Relaxed point defects in GaSc2Cu3O6 (P6322)

Each is one defect in a periodic cell, named by the atoms that it adds and removes. Nearby atoms may have rearranged, and its site needn't be the most stable one. Unless it was free, the lattice is the bulk crystal's, which may come from another functional.

Cu in place of one O atom (Cu25Ga8O47Sc16, charge -4, atomic moments summing to 0.7 μB), loosely relaxed in r2SCAN:
96
Lattice="10.8665 0 0 5.4333 9.4107 0 0 0 11.368" pbc="T T T"
Cu 9.862 0.322 0.039
Cu 2.831 2.61 0.048
Cu 9.328 3.022 0.004
Cu 9.104 6.328 0.015
Cu 3.796 6.417 0.045
Cu 6.24 7.818 0.01
Cu 11.669 7.853 0.045
Cu 6.255 1.536 0.052
Cu 6.287 4.845 0.056
Cu 11.417 2.227 1.033
O 11.9 5.035 1.739
O 8.718 3.194 1.754
O 3.779 3.296 1.798
O 9.018 6.382 1.846
O 9.107 9.299 1.844
O 14.314 9.397 1.811
O 6.205 1.664 1.867
O 6.251 4.749 1.882
O 14.517 6.478 1.863
O 6.439 7.76 1.877
O 11.817 7.948 1.868
Sc 10.834 0.069 2.581
Sc 2.713 1.66 2.577
Sc 8.102 1.614 2.816
Ga 5.399 3.215 2.842
Sc 8.126 4.73 2.826
Sc 13.605 4.791 2.757
Sc 10.893 6.319 2.835
Ga 8.141 7.901 2.842
Ga 13.571 7.933 2.845
Sc 5.399 0.059 2.959
Sc 5.429 6.359 2.998
Ga 10.924 3.026 3.069
O 1.808 0.054 3.731
O 10.04 4.594 3.822
O 9.886 1.569 3.937
O 4.497 1.723 3.852
O 1.866 3.234 3.865
O 7.095 3.189 3.911
O 4.575 4.705 3.927
O 7.327 6.411 3.91
O 12.748 6.438 3.893
O 9.836 7.869 3.91
O 15.308 7.979 3.878
O 12.674 9.371 3.923
Cu 1.808 0.018 5.576
Cu 9.806 1.392 5.736
Cu 4.488 1.674 5.673
Cu 7.143 3.081 5.733
Cu 2.023 3.228 5.658
Cu 4.538 4.67 5.742
Cu 9.976 4.741 5.651
Cu 7.295 6.266 5.707
Cu 12.706 6.354 5.715
Cu 9.943 7.738 5.712
Cu 15.363 7.924 5.711
Cu 12.735 9.405 5.737
O 7.319 9.384 7.409
O 4.495 1.511 7.502
O 1.942 3.118 7.454
O 9.976 4.754 7.477
O 7.18 6.144 7.509
O 12.625 6.234 7.543
O 4.581 7.73 7.54
O 10.059 7.707 7.528
O 7.251 0.025 7.56
O 9.834 1.452 7.551
O 7.264 3.002 7.562
O 4.571 4.736 7.571
Ga 2.755 1.531 8.393
Sc 10.889 3.06 8.433
Sc 8.151 7.784 8.43
Ga 5.448 6.215 8.519
Ga 10.884 6.206 8.531
Ga 8.148 1.499 8.585
Sc 5.418 3.092 8.613
Sc 8.17 4.633 8.617
Sc 13.603 7.808 8.563
Sc 10.872 9.342 8.625
Sc 2.724 4.645 8.669
Sc 5.409 9.352 8.753
O 1.078 1.552 9.26
O 9.051 3.002 9.505
O 11.698 4.71 9.492
O 9.158 6.238 9.547
O 6.369 7.613 9.503
O 9 9.401 9.484
O 8.927 0.001 9.606
O 6.409 1.521 9.601
O 3.597 2.999 9.559
O 6.306 4.728 9.592
O 3.74 6.25 9.591
O 11.738 7.691 9.584
Cu 1.343 0.741 11.071
Cu 3.642 0.047 11.354
Cu 11.661 4.431 11.361

Cu in place of one Sc atom (Cu25Ga8O48Sc15, charge -2), relaxed in r2SCAN:
96
Lattice="10.8665 0 0 5.4333 9.4107 0 0 0 11.368" pbc="T T T"
Cu 6.392 1.607 0.006
Cu 3.636 3.071 0.006
Cu 6.282 4.72 0.005
Cu 11.725 4.673 0
O 6.319 1.652 1.827
O 11.735 1.754 1.783
O 3.707 3.111 1.828
O 9.129 3.154 1.806
O 6.279 4.643 1.827
O 11.74 4.644 1.825
O 9.026 6.329 1.822
O 14.437 6.327 1.804
O 6.528 7.771 1.78
O 11.839 7.839 1.823
O 9.038 9.336 1.806
O 14.343 9.281 1.781
Sc 5.437 0.03 2.838
Sc 2.604 1.5 2.838
Sc 8.264 1.5 2.838
Ga 5.435 3.135 2.838
Ga 10.868 3.129 2.839
Sc 2.747 4.687 2.836
Sc 8.125 4.688 2.839
Sc 10.868 6.271 2.835
Sc 5.436 6.401 2.836
Ga 8.148 7.842 2.838
Ga 13.589 7.842 2.838
Cu 16.292 9.408 2.847
O 4.55 1.65 3.847
O 7.163 3.111 3.847
O 4.593 4.643 3.847
O 12.711 6.328 3.85
O 9.899 7.837 3.849
O 9.994 1.763 3.9
O 12.608 3.154 3.871
O 9.999 4.647 3.852
O 7.299 6.324 3.871
O 15.216 7.78 3.894
O 7.4 9.28 3.898
O 12.7 9.335 3.871
Cu 4.478 1.606 5.669
Cu 9.932 1.729 5.7
Cu 7.233 3.073 5.669
Cu 12.654 3.103 5.687
Cu 4.589 4.73 5.669
Cu 10.011 4.677 5.677
Cu 7.231 6.31 5.687
Cu 12.681 6.326 5.675
Cu 15.272 7.729 5.694
Cu 9.913 7.814 5.675
Cu 7.407 9.355 5.697
Cu 12.72 9.401 5.687
O 1.856 0.077 7.52
O 7.282 0.076 7.514
O 4.442 1.569 7.506
O 9.875 1.569 7.523
O 1.859 3.063 7.515
O 7.289 3.058 7.506
O 4.573 4.78 7.508
O 10.006 4.78 7.51
O 7.161 6.266 7.515
O 12.591 6.271 7.509
O 4.574 7.763 7.517
O 10.007 7.765 7.508
Ga 2.719 1.568 8.524
Ga 8.151 1.567 8.524
Sc 5.436 3.135 8.521
Sc 10.869 3.137 8.527
Sc 2.717 4.704 8.522
Sc 8.151 4.703 8.521
Ga 5.435 6.273 8.524
Ga 10.868 6.272 8.523
Sc 8.15 7.843 8.52
Sc 13.588 7.843 8.519
Sc 5.433 9.407 8.524
Sc 10.867 9.41 8.523
O 3.585 0.075 9.53
O 9.011 0.075 9.526
O 0.994 1.566 9.526
O 6.426 1.568 9.536
O 3.582 3.06 9.536
O 9.009 3.065 9.531
O 6.295 4.779 9.536
O 11.731 4.782 9.536
O 3.708 6.267 9.528
O 9.144 6.271 9.532
O 6.298 7.764 9.526
O 11.73 7.766 9.531
Cu 6.465 7.737 11.349
Cu 14.33 9.354 11.35
Cu 11.804 1.723 11.351
Cu 9.081 3.105 11.358
Cu 9.06 6.321 11.365
Cu 14.501 6.315 11.356
Cu 11.827 7.815 11.365
Cu 9.014 9.403 11.358

Cu in place of one Sc atom (Cu25Ga8O48Sc15, charge -1, atomic moments summing to 1 μB), loosely relaxed in r2SCAN:
96
Lattice="10.8665 0 0 5.4333 9.4107 0 0 0 11.368" pbc="T T T"
Cu 6.371 1.62 0.002
Cu 11.761 1.563 0.037
Cu 3.642 3.074 0.011
Cu 11.719 4.679 0.005
Cu 9.079 6.321 0.004
Cu 9.013 9.41 0.003
O 6.297 1.651 1.828
O 3.696 3.111 1.835
O 9.141 3.142 1.818
O 6.285 4.649 1.822
O 11.731 4.595 1.83
O 9.017 6.341 1.831
O 14.448 6.339 1.81
O 11.848 7.827 1.814
O 6.469 7.858 1.812
O 9.03 9.341 1.823
O 14.331 9.32 1.76
O 11.665 1.557 1.865
Sc 5.439 0 2.836
Cu 10.848 0.019 2.836
Sc 8.207 1.525 2.823
Ga 5.432 3.14 2.839
Sc 2.736 4.688 2.835
Sc 8.138 4.692 2.84
Sc 10.876 6.265 2.837
Sc 5.445 6.366 2.815
Ga 8.141 7.852 2.85
Ga 13.608 7.863 2.812
Sc 2.652 1.512 2.879
Ga 10.863 3.09 2.856
O 7.159 3.123 3.845
O 4.586 4.659 3.842
O 12.751 6.354 3.839
O 15.341 7.953 3.808
O 4.567 1.645 3.852
O 9.997 1.663 3.878
O 12.595 3.138 3.87
O 10.006 4.621 3.853
O 7.29 6.331 3.859
O 9.898 7.824 3.854
O 7.396 9.297 3.909
O 12.711 9.33 3.857
Cu 15.391 7.861 5.639
Cu 4.491 1.616 5.677
Cu 9.944 1.634 5.689
Cu 1.776 3.076 5.694
Cu 7.22 3.081 5.669
Cu 4.59 4.722 5.667
Cu 10.016 4.691 5.68
Cu 7.219 6.319 5.681
Cu 12.669 6.329 5.664
Cu 9.935 7.794 5.68
Cu 7.361 9.378 5.712
Cu 12.727 9.409 5.676
O 1.858 0.081 7.536
O 7.281 0.08 7.503
O 4.435 1.571 7.509
O 9.88 1.573 7.517
O 1.852 3.056 7.526
O 7.287 3.064 7.504
O 4.571 4.777 7.501
O 10.009 4.777 7.511
O 7.163 6.274 7.512
O 12.59 6.264 7.496
O 4.58 7.773 7.482
O 10.004 7.767 7.513
Sc 0.003 0 8.523
Sc 5.433 0.007 8.521
Ga 2.719 1.569 8.542
Ga 8.148 1.57 8.516
Sc 5.432 3.132 8.521
Sc 10.864 3.135 8.539
Sc 2.719 4.707 8.521
Sc 8.153 4.704 8.521
Ga 5.434 6.274 8.51
Ga 10.868 6.271 8.521
Sc 8.152 7.842 8.533
Sc 13.585 7.839 8.492
O 3.586 0.074 9.543
O 9.008 0.069 9.505
O 6.429 1.57 9.538
O 3.579 3.067 9.546
O 9.005 3.059 9.537
O 6.294 4.78 9.532
O 11.735 4.783 9.542
O 3.712 6.281 9.52
O 9.145 6.27 9.541
O 6.288 7.763 9.533
O 11.735 7.765 9.523
O 0.989 1.566 9.564
Cu 14.368 9.382 11.328
Cu 9.086 3.084 11.365
Cu 6.279 4.718 11.365
Cu 14.522 6.334 11.352
Cu 6.395 7.804 11.366
Cu 11.805 7.794 11.355

Cu in place of one Ga atom (Cu25Ga7O48Sc16, charge -2), relaxed in r2SCAN:
96
Lattice="10.8665 0 0 5.4333 9.4107 0 0 0 11.368" pbc="T T T"
Cu 6.376 1.642 0
Cu 6.299 4.678 -0.001
Cu 11.821 7.77 -0.001
Cu 8.975 9.4 0
O 0.961 1.469 1.759
O 6.271 1.638 1.821
O 3.721 3.135 1.811
O 8.941 3.136 1.762
O 6.274 4.633 1.821
O 11.833 4.801 1.761
O 9.006 6.359 1.808
O 14.463 6.366 1.819
O 6.435 7.818 1.819
O 11.867 7.862 1.82
O 9.03 9.314 1.82
O 14.442 9.322 1.81
Sc 10.871 0.03 2.839
Sc 2.687 1.58 2.838
Sc 8.18 1.58 2.839
Ga 5.435 3.134 2.839
Sc 8.179 4.691 2.839
Sc 13.558 4.689 2.84
Sc 10.866 6.239 2.838
Sc 5.435 6.272 2.838
Ga 8.151 7.841 2.84
Ga 13.583 7.84 2.839
Sc 10.869 9.408 2.839
Cu 10.868 3.143 2.852
O 9.907 1.465 3.921
O 4.596 1.636 3.858
O 1.931 3.137 3.92
O 7.149 3.135 3.868
O 4.598 4.632 3.859
O 9.903 4.803 3.921
O 7.273 6.366 3.861
O 12.728 6.357 3.869
O 15.302 7.818 3.857
O 9.868 7.863 3.859
O 7.296 9.321 3.871
O 12.706 9.312 3.86
Cu 9.863 1.465 5.711
Cu 4.493 1.64 5.679
Cu 1.952 3.102 5.71
Cu 7.194 3.086 5.685
Cu 4.573 4.676 5.681
Cu 9.924 4.835 5.712
Cu 7.245 6.325 5.682
Cu 12.671 6.338 5.687
Cu 9.913 7.773 5.679
Cu 15.352 7.814 5.679
Cu 7.313 9.382 5.688
Cu 12.762 9.403 5.68
O 1.859 0.067 7.514
O 7.287 0.073 7.514
O 4.443 1.565 7.513
O 9.872 1.564 7.533
O 1.86 3.056 7.532
O 7.283 3.057 7.512
O 4.573 4.778 7.514
O 10.003 4.783 7.533
O 7.158 6.271 7.515
O 12.596 6.277 7.513
O 4.572 7.761 7.511
O 10.007 7.764 7.513
Ga 2.721 1.564 8.525
Ga 8.148 1.564 8.526
Sc 5.437 3.135 8.524
Sc 10.868 3.136 8.526
Sc 2.717 4.703 8.523
Sc 8.148 4.701 8.526
Ga 5.434 6.271 8.525
Ga 10.868 6.274 8.525
Sc 8.151 7.84 8.525
Sc 13.586 7.839 8.525
Sc 5.433 9.404 8.521
Sc 10.866 9.407 8.524
O 3.581 0.074 9.535
O 9.01 0.067 9.534
O 0.996 1.561 9.515
O 6.426 1.562 9.534
O 3.587 3.06 9.533
O 9.009 3.057 9.517
O 6.295 4.779 9.535
O 11.731 4.784 9.517
O 3.711 6.27 9.533
O 9.139 6.276 9.532
O 6.297 7.764 9.533
O 11.73 7.765 9.533
Cu 1.001 1.469 11.337
Cu 8.916 3.1 11.339
Cu 11.816 4.839 11.338
Cu 3.677 3.093 11.361
Cu 9.065 6.341 11.359
Cu 14.488 6.32 11.365
Cu 6.385 7.812 11.365
Cu 14.423 9.383 11.361

Cu in place of one Ga atom (Cu25Ga7O48Sc16, charge -1, atomic moments summing to 1 μB), loosely relaxed in r2SCAN:
96
Lattice="10.8665 0 0 5.4333 9.4107 0 0 0 11.368" pbc="T T T"
Cu 6.351 1.617 0.008
Cu 11.786 1.635 0.025
Cu 9.089 3.07 0.009
Cu 6.378 7.773 0.012
Cu 8.994 9.41 0
Cu 14.419 9.389 0.016
O 11.866 4.849 1.722
O 6.28 1.643 1.83
O 11.726 1.606 1.842
O 3.715 3.127 1.812
O 9.09 3.107 1.822
O 6.302 4.622 1.818
O 9.007 6.348 1.804
O 14.481 6.374 1.813
O 6.437 7.834 1.834
O 11.866 7.882 1.811
O 9.001 9.337 1.822
O 14.445 9.325 1.835
Sc 5.422 0.005 2.839
Ga 5.436 3.134 2.839
Cu 10.87 3.135 2.837
Sc 8.181 4.684 2.828
Sc 13.58 4.712 2.807
Sc 5.448 6.267 2.84
Sc 10.882 6.266 2.796
Ga 8.152 7.841 2.84
Ga 13.586 7.84 2.841
Sc 10.859 0.002 2.882
Sc 2.691 1.583 2.85
Sc 8.158 1.559 2.874
O 4.591 4.627 3.848
O 10.013 4.663 3.834
O 12.727 6.355 3.848
O 9.869 7.847 3.846
O 4.57 1.648 3.863
O 7.156 3.144 3.868
O 12.649 3.162 3.856
O 7.305 6.342 3.857
O 15.305 7.801 3.87
O 7.298 9.332 3.877
O 12.689 9.307 3.866
O 9.876 1.419 3.958
Cu 9.877 1.504 5.745
Cu 4.501 1.62 5.686
Cu 7.21 3.079 5.69
Cu 12.644 3.091 5.668
Cu 4.607 4.702 5.67
Cu 10.042 4.685 5.652
Cu 7.218 6.323 5.679
Cu 12.659 6.344 5.667
Cu 4.495 7.783 5.695
Cu 9.929 7.8 5.668
Cu 7.298 9.408 5.701
Cu 12.727 9.398 5.691
O 1.843 0.075 7.531
O 7.288 0.079 7.521
O 4.441 1.565 7.515
O 1.849 3.047 7.499
O 7.288 3.051 7.519
O 4.581 4.777 7.5
O 9.998 4.771 7.486
O 7.156 6.274 7.509
O 12.597 6.285 7.491
O 4.58 7.772 7.526
O 10.002 7.769 7.498
O 9.872 1.556 7.562
Ga 2.714 1.568 8.529
Ga 8.148 1.566 8.549
Sc 5.434 3.136 8.527
Sc 10.868 3.136 8.524
Sc 2.717 4.7 8.488
Sc 8.151 4.701 8.514
Ga 5.435 6.271 8.525
Ga 10.867 6.273 8.492
Sc 8.151 7.838 8.523
Sc 13.584 7.842 8.525
Sc 10.866 9.406 8.524
Sc 5.433 9.406 8.571
O 3.579 0.073 9.538
O 6.42 1.566 9.545
O 3.575 3.067 9.526
O 9.011 3.071 9.547
O 6.297 4.779 9.533
O 11.731 4.788 9.488
O 3.706 6.26 9.524
O 9.15 6.267 9.518
O 11.725 7.76 9.524
O 9 0.065 9.56
O 0.996 1.577 9.559
O 6.305 7.753 9.55
Cu 11.787 4.807 11.304
Cu 9.089 6.325 11.348
Cu 3.655 3.085 11.356
Cu 6.279 4.701 11.363
Cu 3.656 6.331 11.356
Cu 11.807 7.801 11.355

Sc in place of one O atom (Cu24Ga8O47Sc17, charge +1), loosely relaxed in r2SCAN:
96
Lattice="10.8665 0 0 5.4333 9.4107 0 0 0 11.368" pbc="T T T"
Cu 9.115 0.024 0.047
Cu 6.342 1.695 0.037
Cu 6.235 4.657 0.024
Cu 3.697 6.339 0.018
Cu 6.394 7.682 0.041
Cu 3.393 0.008 0.05
Cu 0.73 0.654 0.259
Sc 12.275 3.024 0.364
O 3.132 3.015 1.559
O 11.858 4.791 1.566
O 8.98 3.011 1.804
O 8.996 6.288 1.805
O 11.836 7.856 1.816
O 6.231 1.627 1.868
O 6.251 4.528 1.856
O 14.475 6.31 1.851
O 6.433 7.624 1.885
O 8.969 9.274 1.887
O 14.358 9.27 1.867
Sc 5.393 9.285 2.734
Ga 10.866 2.899 2.794
Sc 8.186 4.636 2.807
Sc 10.856 6.216 2.776
Sc 10.821 9.35 2.847
Sc 8.135 1.476 2.934
Sc 13.548 4.673 2.851
Sc 5.419 6.188 2.944
Ga 8.124 7.769 2.886
Ga 13.551 7.784 2.863
Sc 2.66 1.511 2.956
Ga 5.558 3.072 2.984
O 10.09 4.503 3.742
O 4.521 1.654 3.845
O 4.532 4.474 3.823
O 12.68 6.297 3.832
O 9.981 1.47 3.883
O 1.823 3.145 3.935
O 7.219 3.099 3.93
O 7.317 6.242 3.894
O 9.855 7.765 3.851
O 15.288 7.783 3.883
O 7.191 9.298 3.872
O 12.648 9.26 3.901
Cu 10.077 4.691 5.596
Cu 7.296 0.013 5.719
Cu 1.738 0.066 5.726
Cu 9.959 1.467 5.723
Cu 4.445 1.685 5.702
Cu 1.896 3.136 5.735
Cu 7.27 3.105 5.746
Cu 4.552 4.613 5.672
Cu 7.253 6.264 5.709
Cu 12.619 6.31 5.663
Cu 9.958 7.778 5.673
Cu 15.412 7.905 5.719
O 10.009 4.848 7.445
O 7.291 0.159 7.541
O 4.445 1.62 7.537
O 4.597 4.851 7.493
O 7.183 6.312 7.526
O 12.618 6.347 7.491
O 10.031 7.851 7.498
O 1.81 0.182 7.579
O 9.925 1.569 7.563
O 1.906 3.123 7.55
O 7.335 3.116 7.557
O 4.638 7.883 7.559
Sc 10.887 3.203 8.434
Sc 5.459 3.203 8.505
Sc 13.617 4.787 8.514
Ga 5.458 6.338 8.527
Ga 10.884 6.343 8.455
Sc 8.163 7.917 8.475
Sc 13.622 7.922 8.49
Sc 5.442 0.068 8.574
Ga 2.729 1.646 8.595
Ga 8.181 1.626 8.558
Sc 8.177 4.77 8.562
Sc 10.907 0.085 8.745
O 11.742 4.83 9.517
O 3.73 6.342 9.55
O 9.182 6.351 9.521
O 11.757 7.828 9.537
O 3.567 0.132 9.581
O 8.993 0.126 9.586
O 6.439 1.641 9.579
O 9.07 3.124 9.55
O 3.622 3.167 9.561
O 6.314 4.831 9.567
O 6.359 7.767 9.571
O 11.91 1.812 9.719
Cu 11.564 5.525 11.236
Cu 9.094 6.37 11.348
Cu 9.021 3.028 11.364
Cu 4.158 3.101 11.352
Cu 11.806 7.937 11.36

Sc in place of one O atom (Cu24Ga8O47Sc17, charge +3), loosely relaxed in r2SCAN:
96
Lattice="10.8665 0 0 5.4333 9.4107 0 0 0 11.368" pbc="T T T"
Cu 6.468 1.576 0.032
Cu 4.515 2.94 0.023
Cu 9.045 3.076 0.001
Cu 6.328 4.66 0.029
Cu 9.026 9.381 0.013
Cu 9.08 0.002 0.085
Cu 6.319 7.894 0.078
Cu 11.319 1.265 0.588
O 3.247 3.082 1.469
O 11.761 4.571 1.572
O 9.052 3.105 1.823
O 8.929 6.305 1.82
O 14.425 6.298 1.814
O 11.842 7.839 1.812
O 9.009 9.278 1.836
O 6.288 1.605 1.855
O 6.303 4.539 1.855
O 6.371 7.826 1.898
O 14.469 9.262 1.902
Ga 10.858 3.012 2.655
Sc 2.72 1.521 2.795
Sc 13.538 4.647 2.822
Sc 5.411 6.196 2.816
Sc 10.836 6.216 2.757
Sc 8.163 1.503 2.875
Sc 8.176 4.674 2.949
Ga 8.116 7.804 2.863
Ga 13.546 7.767 2.857
Sc 10.855 9.346 2.898
Ga 5.559 3.083 2.954
Sc 5.371 9.276 3.097
O 4.518 1.67 3.808
O 12.543 3.047 3.76
O 4.518 4.497 3.791
O 10.083 4.563 3.79
O 12.66 6.263 3.817
O 9.857 7.761 3.834
O 10.019 1.607 3.864
O 7.209 3.075 3.932
O 7.241 6.314 3.889
O 15.254 7.692 3.936
O 12.71 9.274 3.887
O 7.292 9.354 3.883
Cu 12.583 3.003 5.633
Cu 10.155 4.678 5.648
Cu 1.826 0.106 5.731
Cu 10.028 1.617 5.716
Cu 4.436 1.713 5.678
Cu 4.589 4.617 5.651
Cu 7.177 6.331 5.716
Cu 12.577 6.283 5.657
Cu 9.928 7.775 5.658
Cu 12.761 9.394 5.714
Cu 7.213 3.068 5.752
Cu 4.498 7.782 5.766
O 7.324 0.115 7.541
O 4.436 1.656 7.534
O 1.866 3.059 7.496
O 4.619 4.794 7.493
O 10.07 4.833 7.514
O 7.161 6.329 7.547
O 12.575 6.316 7.507
O 9.983 7.84 7.484
O 1.813 0.161 7.588
O 9.927 1.569 7.564
O 7.29 3.088 7.566
O 4.615 7.846 7.595
Sc 2.747 4.759 8.376
Sc 5.443 0.054 8.488
Sc 10.875 3.172 8.487
Sc 8.164 4.746 8.509
Ga 10.852 6.374 8.45
Sc 8.149 7.903 8.531
Ga 2.728 1.607 8.558
Ga 8.179 1.604 8.555
Sc 5.456 3.184 8.577
Ga 5.451 6.319 8.565
Sc 13.612 7.891 8.56
Sc 10.888 0.056 8.689
O 9.043 3.114 9.547
O 3.712 6.272 9.535
O 9.177 6.313 9.544
O 11.719 7.788 9.534
O 3.603 0.13 9.561
O 9.012 0.115 9.63
O 6.448 1.582 9.576
O 6.329 4.829 9.578
O 6.331 7.813 9.624
O 3.499 3.149 9.686
O 11.897 4.631 9.689
O 1.035 1.757 9.83
Sc 12.745 3.28 11.176
Cu 11.148 5.404 11.301
Cu 3.667 6.338 11.36
Cu 8.975 6.399 11.364
Cu 11.757 7.835 11.359

Sc in place of one O atom (Cu24Ga8O47Sc17, charge +5), loosely relaxed in r2SCAN:
96
Lattice="10.8665 0 0 5.4333 9.4107 0 0 0 11.368" pbc="T T T"
Cu 3.601 2.939 0.037
Cu 8.871 3.991 0.034
Cu 6.367 4.733 0.009
Cu 11.681 4.71 0.045
Cu 3.613 6.221 0.032
Cu 9.071 6.416 0.029
Cu 11.809 7.744 0.029
Cu 6.4 7.882 0.027
Cu 9.251 9.39 0.037
Cu 14.114 8.589 0.145
O 9.446 0.403 1.455
O 9.242 3.201 1.749
O 6.367 1.645 1.788
O 6.323 4.647 1.823
O 9.03 6.406 1.848
O 3.722 3.057 1.86
O 11.72 4.6 1.871
O 14.439 6.322 1.856
O 11.932 7.795 1.85
O 6.435 7.892 1.854
O 9.074 9.388 1.861
Sc 8.223 1.617 2.773
Ga 5.513 3.144 2.823
Sc 2.736 4.641 2.847
Sc 10.984 9.397 2.825
Sc 8.146 4.766 2.882
Sc 5.462 6.239 2.857
Sc 10.854 6.294 2.893
Ga 8.175 7.879 2.864
Ga 10.799 3.314 3.014
Ga 13.535 7.656 2.997
Sc 5.404 9.32 2.975
Sc 2.943 1.546 3.098
O 10.11 1.691 3.793
O 12.55 3.036 3.82
O 7.245 3.136 3.824
O 12.92 9.321 3.759
O 4.767 1.625 3.886
O 4.595 4.591 3.859
O 9.955 4.72 3.942
O 12.7 6.232 3.933
O 7.288 6.393 3.875
O 15.276 7.824 3.855
O 9.92 7.902 3.871
O 7.276 9.386 3.869
Cu 12.88 9.377 5.632
Cu 1.818 0.097 5.723
Cu 4.677 1.635 5.692
Cu 9.993 1.648 5.667
Cu 12.563 2.945 5.698
Cu 7.263 3.113 5.664
Cu 4.628 4.687 5.703
Cu 7.205 6.332 5.708
Cu 9.972 7.793 5.703
Cu 15.324 7.791 5.713
Cu 9.971 4.752 5.768
Cu 12.626 6.281 5.759
O 7.335 0.027 7.481
O 4.538 1.573 7.494
O 9.846 1.581 7.522
O 7.3 3.084 7.507
O 4.567 4.769 7.539
O 7.149 6.294 7.539
O 9.999 7.748 7.534
O 4.545 7.765 7.548
O 1.847 0.152 7.584
O 1.827 2.98 7.56
O 9.994 4.774 7.585
O 12.587 6.262 7.58
Ga 2.871 1.572 8.402
Ga 8.094 1.561 8.41
Sc 10.86 3.159 8.521
Sc 2.714 4.688 8.545
Sc 8.13 4.729 8.514
Sc 8.152 7.841 8.548
Sc 10.902 9.379 8.483
Sc 16.278 9.39 8.471
Sc 5.454 3.154 8.564
Ga 5.431 6.271 8.556
Ga 10.863 6.269 8.584
Sc 13.574 7.812 8.574
O 6.453 1.544 9.523
O 3.611 0.098 9.568
O 3.554 2.997 9.569
O 6.306 4.786 9.569
O 11.725 4.757 9.591
O 3.71 6.234 9.586
O 9.128 6.292 9.585
O 6.286 7.805 9.569
O 11.719 7.772 9.585
O 9.008 0.122 9.705
O 9.01 3.027 9.7
O 11.374 1.562 9.913
Cu 1.828 1.084 11.129
Sc 9.701 1.535 11.054
Cu 6.358 1.568 11.338

Sc in place of one O atom (Cu24Ga8O47Sc17, charge -1), loosely relaxed in r2SCAN:
96
Lattice="10.8665 0 0 5.4333 9.4107 0 0 0 11.368" pbc="T T T"
Cu 6.558 1.558 0.044
Cu 6.306 4.588 0.027
Cu 14.499 6.365 0.03
Cu 11.825 7.816 0.012
Cu 9.484 0.201 0.115
Cu 2.929 0.554 0.066
Cu 6.184 8.417 0.106
Cu 11.573 1.287 0.682
O 3.572 3.193 1.639
O 11.928 4.655 1.557
O 8.94 3.006 1.81
O 8.97 6.199 1.811
O 11.835 7.777 1.829
O 6.27 1.535 1.858
O 6.279 4.501 1.852
O 14.455 6.285 1.858
O 6.434 7.604 1.886
O 9.072 9.126 1.867
O 14.285 9.226 1.928
Sc 2.708 1.436 2.646
Ga 10.885 2.84 2.556
Sc 10.852 6.141 2.737
Sc 5.353 9.223 2.761
Ga 5.446 3.043 2.869
Sc 2.707 4.616 2.913
Sc 8.166 4.58 2.898
Sc 5.428 6.167 2.88
Ga 8.122 7.742 2.867
Ga 13.54 7.741 2.891
Sc 10.81 9.291 2.884
Sc 8.131 1.435 2.958
O 10.11 4.446 3.717
O 4.499 1.609 3.805
O 1.754 3 3.759
O 12.658 6.247 3.849
O 7.22 9.317 3.826
O 10.005 1.467 3.866
O 7.129 3.044 3.921
O 4.562 4.495 3.879
O 7.302 6.222 3.91
O 9.865 7.65 3.875
O 15.285 7.716 3.931
O 12.633 9.202 3.946
Cu 1.796 3.016 5.595
Cu 10.132 4.658 5.573
Cu 1.703 0.105 5.695
Cu 10.04 1.473 5.713
Cu 4.427 1.699 5.667
Cu 7.135 3.093 5.736
Cu 4.644 4.628 5.709
Cu 7.207 6.265 5.72
Cu 12.566 6.327 5.669
Cu 9.957 7.717 5.691
Cu 12.675 9.37 5.744
Cu 4.556 7.877 5.771
O 1.916 3.157 7.435
O 10.007 4.878 7.426
O 7.245 0.157 7.547
O 4.429 1.679 7.533
O 4.617 4.849 7.534
O 7.166 6.32 7.537
O 12.59 6.384 7.495
O 10.002 7.852 7.516
O 1.758 0.191 7.576
O 9.919 1.557 7.562
O 7.276 3.119 7.552
O 4.623 7.886 7.619
Sc 10.876 3.204 8.371
Sc 13.601 4.826 8.416
Ga 2.694 1.646 8.526
Ga 8.175 1.621 8.526
Sc 8.167 4.775 8.536
Ga 10.868 6.356 8.486
Sc 8.116 7.95 8.514
Sc 13.626 7.963 8.539
Sc 5.398 0.065 8.596
Sc 5.441 3.211 8.572
Ga 5.461 6.376 8.592
Sc 10.897 0.12 8.99
O 9.059 3.135 9.51
O 11.772 4.816 9.52
O 9.164 6.336 9.538
O 3.557 0.155 9.558
O 8.907 0.15 9.611
O 6.441 1.631 9.583
O 11.913 1.947 9.644
O 6.323 4.829 9.582
O 3.698 6.331 9.566
O 6.387 7.759 9.625
O 11.731 7.825 9.558
O 3.52 3.226 9.678
Cu 9.01 2.996 11.345
Sc 2.024 3.254 11.311
Cu 11.33 5.389 11.282
Cu 4.499 2.674 11.353
Cu 9.034 6.264 11.362
